Relaxed point defects in TlZnCl3 (Pnma)

Each is one defect in a periodic cell, named by the atoms that it adds and removes. Nearby atoms may have rearranged, and its site needn't be the most stable one. Unless it was free, the lattice is the bulk crystal's, which may come from another functional.

Li in place of one Zn atom (Cl48LiTl16Zn15, charge -1), relaxed in r2SCAN+rVV10:
80
Lattice="0 6.8622 -11.7352 0 6.8622 11.7352 11.9878 6.8622 0" pbc="T T T"
Cl 4.121 10.34 -9.785
Cl 10.126 13.683 -9.779
Zn 8.65 12.012 -8.805
Zn 11.644 12.009 -8.815
Cl 1.132 6.82 -7.826
Cl 7.135 10.333 -7.823
Tl 4.438 8.576 -6.862
Cl 4.128 12.011 -6.872
Cl 10.127 11.994 -6.881
Tl 10.493 15.435 -6.766
Cl 1.884 8.579 -4.897
Cl 7.857 8.579 -4.855
Tl 1.549 5.287 -4.785
Tl 7.618 12.049 -4.81
Cl 4.857 6.906 -3.916
Cl 4.854 10.255 -3.916
Cl 10.854 10.25 -3.923
Cl 10.758 13.726 -3.939
Cl 4.853 13.762 -3.916
Cl 10.758 17.155 -3.937
Li 0.311 8.584 -2.918
Zn 3.242 8.583 -2.936
Zn 6.313 8.581 -2.937
Zn 9.332 8.579 -2.927
Zn 6.329 15.443 -2.923
Zn 9.39 15.438 -2.94
Cl 7.851 6.902 -1.954
Cl 7.853 10.25 -1.952
Cl 1.857 3.39 -1.947
Cl 1.904 6.871 -1.929
Cl 1.903 10.285 -1.928
Cl 7.823 13.755 -1.946
Tl 10.606 12.121 -1.09
Tl 10.599 18.765 -1.09
Tl 4.538 5.181 -1.047
Cl 4.865 8.58 -1.009
Cl 10.85 8.579 -1.014
Tl 4.538 11.977 -1.048
Cl 4.841 15.441 -1.007
Cl 10.77 15.438 -0.977
Tl 1.444 8.584 0.883
Tl 1.427 1.715 1.008
Cl 1.134 5.134 1.001
Cl 7.131 5.154 1.005
Tl 7.462 8.579 1.026
Cl 1.134 12.016 1
Cl 7.13 11.995 1.008
Tl 7.489 15.441 0.976
Cl 4.139 6.828 1.948
Cl 4.139 10.333 1.948
Cl 10.126 10.336 1.957
Cl 4.124 13.678 1.95
Cl 10.122 13.683 1.954
Cl 10.123 17.196 1.951
Zn 5.652 5.139 2.933
Zn 2.654 5.164 2.936
Zn 2.654 11.993 2.939
Zn 5.652 12.015 2.934
Zn 8.651 11.999 2.934
Zn 11.644 12.006 2.921
Cl 1.134 3.469 3.909
Cl 1.132 6.817 3.906
Cl 7.123 6.82 3.92
Cl 1.132 10.334 3.903
Cl 7.121 10.332 3.922
Cl 7.134 13.679 3.914
Tl 10.461 15.434 4.848
Tl 4.417 8.572 4.853
Cl 4.13 12.007 4.863
Cl 10.128 12.021 4.856
Tl 1.539 5.009 6.933
Cl 1.858 8.579 6.877
Cl 7.821 8.578 6.878
Tl 7.611 11.98 6.923
Cl 4.851 10.261 7.817
Cl 10.852 13.769 7.812
Zn 0.342 8.576 8.796
Zn 3.329 8.578 8.793
Cl 1.858 6.902 9.788
Cl 7.827 10.257 9.79

Li in place of one Zn atom (Cl48LiTl16Zn15, charge +1), relaxed in r2SCAN+rVV10:
80
Lattice="0 6.8622 -11.7352 0 6.8622 11.7352 11.9878 6.8622 0" pbc="T T T"
Cl 10.072 13.74 -9.699
Zn 11.601 11.996 -8.857
Zn 5.69 11.833 -8.662
Zn 8.612 12.07 -8.697
Cl 1.137 6.848 -7.87
Cl 7.13 10.301 -7.674
Tl 4.154 8.583 -7.004
Tl 10.504 15.432 -6.933
Cl 10.149 12.088 -6.803
Tl 1.331 5.141 -4.993
Cl 1.686 8.578 -4.951
Cl 7.93 8.582 -4.872
Tl 7.682 12.014 -4.786
Cl 4.891 6.931 -4.058
Cl 4.881 10.241 -4.054
Cl 10.834 10.235 -3.909
Cl 4.924 13.784 -3.945
Cl 10.874 13.695 -3.506
Zn 3.29 8.575 -3.336
Cl 10.801 17.076 -3.337
Zn 6.352 8.596 -3.091
Zn 9.3 15.359 -3.098
Zn 9.323 8.588 -2.91
Zn 6.307 15.498 -2.915
Li 0.408 8.534 -2.703
Cl 1.83 3.384 -2.044
Cl 7.794 10.287 -1.97
Cl 2.2 6.874 -1.95
Cl 7.783 6.933 -1.947
Cl 2.18 10.253 -1.946
Cl 7.92 13.896 -1.816
Tl 4.809 5.014 -1.191
Tl 4.734 12.122 -1.167
Cl 5.002 8.587 -0.966
Cl 10.812 8.581 -0.982
Cl 4.766 15.438 -1.034
Tl 10.452 11.867 -0.933
Tl 10.359 19.008 -0.874
Tl 2.569 8.565 0.176
Cl 0.157 8.552 0.295
Tl 1.496 1.715 0.857
Cl 1.053 5.023 0.935
Cl 1.026 12.121 0.935
Cl 7.035 5.205 1.105
Tl 7.46 8.591 1.088
Cl 7.023 11.972 1.085
Tl 7.283 15.47 1.083
Cl 3.866 6.897 1.729
Cl 3.852 10.269 1.71
Cl 4.152 3.521 1.916
Cl 4.132 13.648 1.9
Cl 10.076 10.287 2.023
Cl 9.965 13.628 1.995
Cl 9.964 17.248 2.002
Zn 2.548 5.129 2.834
Zn 2.539 12.022 2.821
Zn 11.599 12.01 2.863
Zn 8.613 11.957 3.034
Zn 5.695 12.206 3.051
Cl 1.144 3.43 3.857
Cl 1.041 6.787 3.85
Cl 1.047 10.353 3.86
Cl 7.032 6.815 3.972
Cl 7.041 10.35 3.954
Cl 7.136 13.731 4.048
Cl 4.041 5.264 4.743
Cl 4.051 11.903 4.716
Tl 10.489 15.432 4.76
Tl 4.333 8.587 4.855
Cl 10.155 11.916 4.938
Tl 1.281 5.13 6.734
Cl 1.809 8.525 6.789
Cl 7.863 8.586 6.841
Tl 7.688 12.007 6.977
Cl 4.82 10.243 7.731
Cl 10.813 13.725 7.875
Zn 3.293 8.564 8.709
Zn 0.325 8.555 8.781
Cl 1.85 6.874 9.702
Cl 7.715 10.287 9.838

Li in place of one Zn atom (Cl48LiTl16Zn15, atomic moments summing to 0.8 μB), relaxed in r2SCAN+rVV10:
80
Lattice="0 6.8622 -11.7352 0 6.8622 11.7352 11.9878 6.8622 0" pbc="T T T"
Cl 10.09 13.692 -9.763
Zn 11.611 11.97 -8.809
Zn 8.609 12.04 -8.746
Cl 1.113 6.816 -7.866
Cl 7.089 10.352 -7.738
Tl 10.425 15.418 -6.953
Tl 4.327 8.578 -6.903
Cl 10.116 12.057 -6.835
Tl 1.475 5.2 -4.908
Cl 1.855 8.567 -4.877
Cl 7.91 8.596 -4.847
Tl 7.611 12.005 -4.819
Cl 4.914 6.921 -3.995
Cl 4.887 10.256 -3.989
Cl 10.886 10.226 -3.931
Cl 4.963 13.775 -3.873
Cl 10.867 13.697 -3.809
Cl 10.767 17.095 -3.676
Zn 9.368 15.353 -3.157
Zn 3.339 8.567 -3.067
Zn 6.362 8.614 -2.969
Li 0.365 8.541 -2.86
Zn 9.359 8.617 -2.903
Zn 6.351 15.525 -2.901
Cl 1.868 3.37 -1.989
Cl 7.873 10.326 -1.962
Cl 2.076 6.836 -1.912
Cl 7.861 6.951 -1.92
Cl 2.044 10.259 -1.895
Cl 8.034 13.933 -1.837
Tl 4.74 5.112 -1.154
Tl 4.627 11.992 -1.093
Cl 4.937 8.591 -1.034
Cl 10.864 8.595 -0.991
Tl 10.604 12.061 -1.012
Cl 4.843 15.452 -0.992
Tl 10.479 18.819 -0.954
Cl 11.284 15.395 -0.644
Tl 1.829 8.522 0.413
Tl 1.508 1.722 0.914
Cl 1.086 5.167 0.988
Tl 7.42 8.6 1.001
Cl 1.061 11.963 0.989
Cl 7.077 12.016 1.03
Cl 7.087 5.183 1.061
Tl 7.376 15.464 1.099
Cl 4.015 6.864 1.878
Cl 4.014 10.299 1.865
Cl 4.11 13.667 1.923
Cl 4.127 3.509 1.956
Cl 10.088 10.323 1.972
Cl 10.028 13.657 2.035
Cl 10.022 17.2 2.027
Zn 2.606 5.172 2.904
Zn 2.601 11.976 2.882
Zn 11.604 12.009 2.92
Zn 5.63 12.072 2.946
Zn 5.625 5.126 2.98
Zn 8.608 11.983 2.997
Cl 1.123 3.449 3.871
Cl 1.066 6.814 3.905
Cl 7.054 6.845 3.928
Cl 1.084 10.314 3.924
Cl 7.056 10.333 3.901
Cl 7.1 13.687 3.98
Cl 4.065 5.218 4.843
Tl 4.318 8.598 4.812
Cl 4.08 11.979 4.805
Cl 10.13 11.922 4.923
Tl 10.461 15.424 4.853
Tl 1.376 5.061 6.811
Cl 7.815 8.587 6.832
Cl 1.862 8.483 6.865
Tl 7.648 12.029 6.963
Cl 4.825 10.247 7.765
Cl 10.841 13.729 7.867
Zn 0.354 8.542 8.803
Zn 3.345 8.545 8.774
Cl 1.883 6.868 9.784
Cl 7.764 10.326 9.814
